Relaxed structures: P6/mmm NdGa2(10-12) on I-42d ZnSnSb2(110)

3 cells of NdGa2(10-12) on 2 of ZnSnSb2(110), with [10-1-1] along [1-10]; the film is strained by +4.7% and −0.6% in the plane and −1.2% along its normal. The learned potential PET-MAD placed the film on the substrate, for up to three pairs of terminations. DFT then relaxed up to 6 Å on each side of the interface, with the rest of the substrate held and the rest of the film rigid, and the same atoms of each slab alone.

The interface (42 Ga, 21 Nd, 40 Sb, 20 Sn and 20 Zn atoms), relaxed in r2SCAN+rVV10:
143
Lattice="5.1222 7.2678 0 -10.3122 7.2678 0 0 0 48" pbc="T T F"
Sb -9.178 6.548 7.195
Sb -1.461 6.548 7.195
Sb -6.647 10.028 7.236
Sb 1.07 10.028 7.236
Sn -1.621 3.931 7.99
Zn -6.886 7.476 7.997
Zn 0.831 7.476 7.997
Sn -4.216 11.199 7.99
Zn -2.51 7.201 9.543
Zn -5.105 14.468 9.543
Sb -5.071 6.464 9.582
Sb 2.646 6.464 9.582
Sn -5.165 3.642 9.679
Sn 2.552 3.642 9.679
Sb -0.058 2.574 9.842
Sb -2.653 9.842 9.842
Sb -1.382 6.269 11.773
Sb -3.977 13.537 11.773
Zn -1.298 3.634 11.91
Sn -6.454 7.268 11.91
Sn 1.264 7.268 11.91
Zn -3.892 10.902 11.91
Sb -3.798 2.823 12.029
Sb -6.394 10.09 12.029
Sb 0.06 2.823 14.014
Sb -2.535 10.09 14.014
Sn 0 0 14.133
Zn -5.156 3.634 14.133
Zn 2.561 3.634 14.133
Sn -2.595 7.268 14.133
Sb -5.233 6.262 14.252
Sb 2.484 6.262 14.252
Sb -6.531 9.896 16.237
Sb 1.187 9.896 16.237
Sn -1.298 3.634 16.356
Zn -6.454 7.268 16.356
Zn 1.264 7.268 16.356
Sn -3.892 10.902 16.356
Sb -8.955 6.457 16.475
Sb -1.238 6.457 16.475
Sb -5.096 6.457 18.46
Sb 2.621 6.457 18.46
Zn 0 0 18.578
Sn -5.156 3.634 18.578
Sn 2.561 3.634 18.578
Zn -2.595 7.268 18.578
Sb -0.077 2.628 18.697
Sb -2.672 9.896 18.697
Sb -1.374 6.262 20.682
Sb -3.969 13.53 20.682
Zn -1.298 3.634 20.801
Sn -6.454 7.268 20.801
Sn 1.264 7.268 20.801
Zn -3.892 10.902 20.801
Sb -3.798 2.823 20.92
Sb -6.394 10.09 20.92
Sb -2.328 9.909 22.625
Sb -0.04 2.813 23.04
Zn 2.47 3.543 23.007
Zn -5.101 3.722 23.018
Sn -5.178 14.515 23.05
Sb 2.512 6.185 23.128
Sb -5.279 6.343 23.123
Sn -2.56 7.159 23.113
Sn -3.796 10.712 24.793
Sb -3.722 2.679 25.018
Zn -6.632 7.301 25.205
Zn 1.452 7.359 25.212
Sb -6.488 10.007 25.198
Sb -3.917 13.476 25.453
Zn -2.611 6.756 25.68
Sn -0.92 3.075 25.807
Sb -0.32 5.857 26.466
Sb -4.969 6.263 27.021
Sb -2.749 9.572 27.244
Sn -0.071 10.657 27.286
Sn -6.482 11.905 27.449
Sb -9.005 8.471 27.659
Sb 2.603 7.154 27.893
Zn -3.908 11.934 28.098
Nd -5.944 9.057 28.654
Nd 0.961 4.216 28.82
Nd -2.361 6.667 28.8
Ga -0.891 1.498 29.448
Ga -7.835 6.379 29.448
Ga -4.345 3.827 29.76
Ga -1.894 3.729 29.855
Ga -5.366 6.166 29.912
Ga -8.875 8.457 30.393
Nd -2.205 10.662 30.46
Nd -5.665 13.06 30.517
Nd 1.296 8.186 30.588
Ga -7.502 10.388 31.149
Ga -0.726 5.419 31.299
Ga -4.141 7.876 31.273
Ga -1.678 7.711 31.598
Ga -5.122 10.098 31.651
Ga 1.676 5.195 31.812
Nd -3.659 4.91 32.406
Nd -7.07 7.291 32.444
Nd -0.323 2.457 32.465
Ga 2.958 6.994 32.983
Ga -3.916 11.825 32.997
Ga -0.536 9.369 33.085
Ga -1.556 11.542 33.59
Ga 1.845 9.087 33.669
Ga -5.012 13.928 33.655
Nd -0.067 6.357 34.217
Nd -3.504 8.779 34.217
Nd -6.942 11.202 34.217
Ga -1.997 3.619 34.827
Ga -5.435 6.041 34.827
Ga -8.872 8.464 34.827
Ga 0.367 3.321 35.44
Ga -3.071 5.744 35.44
Ga -6.508 8.167 35.44
Nd 3.512 7.78 36.116
Nd 0.075 10.202 36.116
Nd -3.363 12.625 36.116
Ga 1.625 5.11 36.738
Ga -1.812 7.532 36.738
Ga -5.249 9.955 36.738
Ga 0.485 7.14 37.598
Ga -2.952 9.562 37.598
Ga -6.39 11.985 37.598
Nd -1.438 4.406 37.903
Nd -4.875 6.829 37.903
Nd -8.312 9.251 37.903
Ga 1.851 9.075 38.547
Ga -1.586 11.497 38.547
Ga -5.023 13.92 38.547
Ga -0.886 1.541 39.155
Ga -4.324 3.964 39.155
Ga -7.761 6.386 39.155
Nd 2.311 6.079 39.933
Nd -1.126 8.501 39.933
Nd -4.564 10.924 39.933
Ga 0.488 3.489 40.135
Ga -2.95 5.912 40.135
Ga -6.387 8.334 40.135
Ga -0.535 5.686 40.663
Ga -3.973 8.108 40.663
Ga -7.41 10.531 40.663

The strained slab of P6/mmm NdGa2(10-12) alone (42 Ga and 21 Nd atoms), relaxed in r2SCAN+rVV10:
63
Lattice="5.1222 7.2678 0 -10.3122 7.2678 0 0 0 25.6" pbc="T T F"
Nd 0.896 4.021 7.032
Nd -2.542 6.444 7.031
Nd -5.978 8.867 7.032
Ga -1.057 1.25 7.622
Ga -4.495 3.672 7.621
Ga -7.932 6.095 7.621
Ga -1.996 3.568 7.772
Ga -5.434 5.99 7.772
Ga -8.871 8.413 7.771
Nd 1.207 8.114 8.626
Nd -2.23 10.536 8.628
Nd -5.667 12.959 8.628
Ga -0.772 5.306 9.292
Ga -4.209 7.729 9.291
Ga -7.646 10.151 9.291
Ga 1.686 5.143 9.733
Ga -1.752 7.565 9.733
Ga -5.19 9.987 9.735
Nd -0.277 2.358 10.485
Nd -3.715 4.781 10.486
Nd -7.153 7.202 10.485
Ga 2.928 6.906 11.025
Ga -0.507 9.328 11.025
Ga -3.945 11.751 11.024
Ga 1.821 8.983 11.723
Ga -1.616 11.404 11.726
Ga -5.055 13.827 11.728
Nd -0.103 6.255 12.264
Nd -3.54 8.678 12.264
Nd -6.978 11.1 12.264
Ga -2.033 3.517 12.873
Ga -5.471 5.94 12.873
Ga -8.908 8.363 12.873
Ga 0.331 3.22 13.487
Ga -3.107 5.643 13.487
Ga -6.544 8.065 13.487
Nd 3.476 7.678 14.162
Nd 0.039 10.101 14.162
Nd -3.398 12.523 14.162
Ga 1.59 5.008 14.785
Ga -1.848 7.431 14.785
Ga -5.285 9.854 14.785
Ga 0.449 7.038 15.645
Ga -2.988 9.461 15.645
Ga -6.426 11.884 15.645
Nd -1.473 4.305 15.949
Nd -4.911 6.727 15.949
Nd -8.348 9.15 15.949
Ga 1.816 8.973 16.594
Ga -1.622 11.396 16.594
Ga -5.059 13.818 16.594
Ga -0.922 1.44 17.201
Ga -4.359 3.862 17.201
Ga -7.797 6.285 17.201
Nd 2.275 5.977 17.98
Nd -1.162 8.4 17.98
Nd -4.599 10.822 17.98
Ga 0.452 3.388 18.181
Ga -2.985 5.81 18.181
Ga -6.423 8.233 18.181
Ga -0.571 5.584 18.71
Ga -4.008 8.007 18.71
Ga -7.446 10.43 18.71

The interface (42 Ga, 21 Nd, 40 Sb, 20 Sn and 20 Zn atoms), relaxed in r2SCAN+rVV10:
143
Lattice="5.1222 7.2678 0 -10.3122 7.2678 0 0 0 48" pbc="T T F"
Sb -9.178 6.548 6.974
Sb -1.461 6.548 6.974
Sb -6.647 10.028 7.015
Sb 1.07 10.028 7.015
Sn -1.621 3.931 7.769
Zn -6.886 7.476 7.776
Zn 0.831 7.476 7.776
Sn -4.216 11.199 7.769
Zn -2.51 7.201 9.322
Zn -5.105 14.468 9.322
Sb -5.071 6.464 9.361
Sb 2.646 6.464 9.361
Sn -5.165 3.642 9.458
Sn 2.552 3.642 9.458
Sb -0.058 2.574 9.621
Sb -2.653 9.842 9.621
Sb -1.382 6.269 11.552
Sb -3.977 13.537 11.552
Zn -1.298 3.634 11.689
Sn -6.454 7.268 11.689
Sn 1.264 7.268 11.689
Zn -3.892 10.902 11.689
Sb -3.798 2.823 11.808
Sb -6.394 10.09 11.808
Sb 0.06 2.823 13.793
Sb -2.535 10.09 13.793
Sn 0 0 13.912
Zn -5.156 3.634 13.912
Zn 2.561 3.634 13.912
Sn -2.595 7.268 13.912
Sb -5.233 6.262 14.031
Sb 2.484 6.262 14.031
Sb -6.531 9.896 16.016
Sb 1.187 9.896 16.016
Sn -1.298 3.634 16.135
Zn -6.454 7.268 16.135
Zn 1.264 7.268 16.135
Sn -3.892 10.902 16.135
Sb -8.955 6.457 16.254
Sb -1.238 6.457 16.254
Sb -5.096 6.457 18.239
Sb 2.621 6.457 18.239
Zn 0 0 18.358
Sn -5.156 3.634 18.358
Sn 2.561 3.634 18.358
Zn -2.595 7.268 18.358
Sb -0.077 2.628 18.477
Sb -2.672 9.896 18.477
Sb -1.374 6.262 20.462
Sb -3.969 13.53 20.462
Zn -1.298 3.634 20.581
Sn -6.454 7.268 20.581
Sn 1.264 7.268 20.581
Zn -3.892 10.902 20.581
Sb -3.798 2.823 20.699
Sb -6.394 10.09 20.699
Sb 0.147 2.72 22.567
Sn -2.712 7.329 22.743
Sb -2.537 10.154 22.697
Zn -5.149 3.633 22.813
Zn -7.723 10.932 22.785
Sb 2.517 6.281 22.924
Sn -5.115 14.448 22.913
Sb -5.336 6.257 22.956
Sn -1.366 3.652 24.699
Sb -6.374 9.836 24.759
Sb -1.193 6.429 24.922
Zn 1.26 7.404 24.914
Sb 1.13 10.006 25.015
Zn -6.66 7.212 25.078
Sn -3.785 10.915 25.143
Sb -9.193 6.513 25.526
Sb -0.048 2.801 27.028
Sn -7.635 10.963 26.979
Sb -5.181 6.358 27.129
Zn -2.526 6.785 27.074
Sb 1.975 6.521 27.319
Sb -2.329 9.585 27.385
Sn -4.747 3.558 27.734
Zn 4.56 7.596 27.976
Ga 0.056 4.896 28.75
Ga -6.517 10.034 29.211
Ga -3.281 7.763 29.339
Ga -5.813 7.656 29.37
Ga -2.182 5.516 29.581
Ga 1.358 2.987 29.84
Nd -0.245 7.942 29.844
Nd 3.177 5.564 30.047
Nd -3.719 10.632 30.036
Ga -3.537 3.454 30.335
Ga -0.08 0.947 30.42
Ga -6.908 5.933 30.832
Ga 2.737 8.686 31.273
Ga -0.682 11.089 31.354
Ga -4.146 13.51 31.398
Nd -0.587 4.078 31.813
Nd -3.986 6.445 31.901
Nd -7.384 8.811 31.868
Ga 1.41 6.835 32.346
Ga -2.018 9.208 32.301
Ga -5.431 11.701 32.533
Ga 2.452 4.67 33.002
Ga -0.933 7.129 33.04
Ga -4.359 9.541 33.04
Nd 4.37 7.429 33.658
Nd 0.971 9.808 33.657
Nd -2.454 12.21 33.749
Ga 1.236 2.901 34.258
Ga -2.201 5.324 34.258
Ga -5.638 7.747 34.258
Ga -1.126 3.198 34.872
Ga -4.563 5.62 34.872
Ga -8.001 8.043 34.872
Nd 0.804 5.936 35.479
Nd -2.634 8.359 35.479
Nd -6.071 10.781 35.479
Ga 2.787 8.755 36.278
Ga -0.65 11.177 36.278
Ga -4.088 13.6 36.278
Ga 3.798 6.539 36.67
Ga 0.36 8.961 36.67
Ga -3.077 11.384 36.67
Nd 0.654 2.066 37.336
Nd -2.784 4.489 37.336
Nd -6.221 6.912 37.336
Ga 2.637 4.891 38.155
Ga -0.801 7.314 38.155
Ga -4.238 9.736 38.155
Ga 0.186 5.063 38.597
Ga -3.252 7.485 38.597
Ga -6.689 9.908 38.597
Nd 2.157 7.855 39.286
Nd -1.28 10.277 39.286
Nd -4.718 12.7 39.286
Ga -1.037 3.325 40.115
Ga -4.475 5.747 40.115
Ga -7.912 8.17 40.115
Ga -0.089 1.019 40.265
Ga -3.526 3.442 40.265
Ga -6.964 5.864 40.265
Nd 1.866 3.804 40.888
Nd -1.571 6.226 40.888
Nd -5.008 8.649 40.888

The strained slab of P6/mmm NdGa2(10-12) alone (42 Ga and 21 Nd atoms), relaxed in r2SCAN+rVV10:
63
Lattice="5.1222 7.2678 0 -10.3122 7.2678 0 0 0 25.6" pbc="T T F"
Ga 0.362 5.367 6.963
Ga -3.075 7.789 6.963
Ga -6.512 10.213 6.964
Ga 1.382 3.163 7.531
Ga -2.056 5.585 7.531
Ga -5.493 8.008 7.532
Nd 3.177 5.711 7.812
Nd -0.261 8.133 7.812
Nd -3.697 10.556 7.812
Ga -0.023 1.171 8.492
Ga -3.461 3.593 8.491
Ga -6.898 6.016 8.492
Ga 2.709 8.696 9.024
Ga -0.728 11.119 9.024
Ga -4.166 13.542 9.023
Nd -0.572 4.042 9.69
Nd -4.01 6.464 9.69
Nd -7.447 8.886 9.69
Ga 1.435 6.889 10.225
Ga -2.003 9.312 10.226
Ga -5.44 11.734 10.225
Ga 2.501 4.751 10.876
Ga -0.937 7.174 10.876
Ga -4.374 9.596 10.876
Nd 4.395 7.441 11.508
Nd 0.958 9.863 11.508
Nd -2.48 12.286 11.508
Ga 1.23 2.95 12.082
Ga -2.208 5.372 12.082
Ga -5.645 7.795 12.082
Ga -1.132 3.246 12.695
Ga -4.57 5.669 12.695
Ga -8.007 8.091 12.695
Nd 0.797 5.984 13.302
Nd -2.64 8.407 13.302
Nd -6.078 10.83 13.302
Ga 2.781 8.803 14.101
Ga -0.657 11.225 14.101
Ga -4.094 13.648 14.101
Ga 3.791 6.587 14.493
Ga 0.354 9.009 14.493
Ga -3.083 11.432 14.493
Nd 0.647 2.115 15.159
Nd -2.79 4.537 15.159
Nd -6.228 6.96 15.159
Ga 2.63 4.939 15.978
Ga -0.807 7.362 15.978
Ga -4.244 9.785 15.978
Ga 0.179 5.111 16.42
Ga -3.258 7.534 16.42
Ga -6.696 9.956 16.42
Nd 2.151 7.903 17.11
Nd -1.287 10.326 17.11
Nd -4.724 12.748 17.11
Ga -1.044 3.373 17.938
Ga -4.481 5.796 17.938
Ga -7.919 8.218 17.938
Ga -0.095 1.067 18.088
Ga -3.533 3.49 18.088
Ga -6.97 5.913 18.088
Nd 1.86 3.852 18.711
Nd -1.577 6.274 18.711
Nd -5.015 8.697 18.711
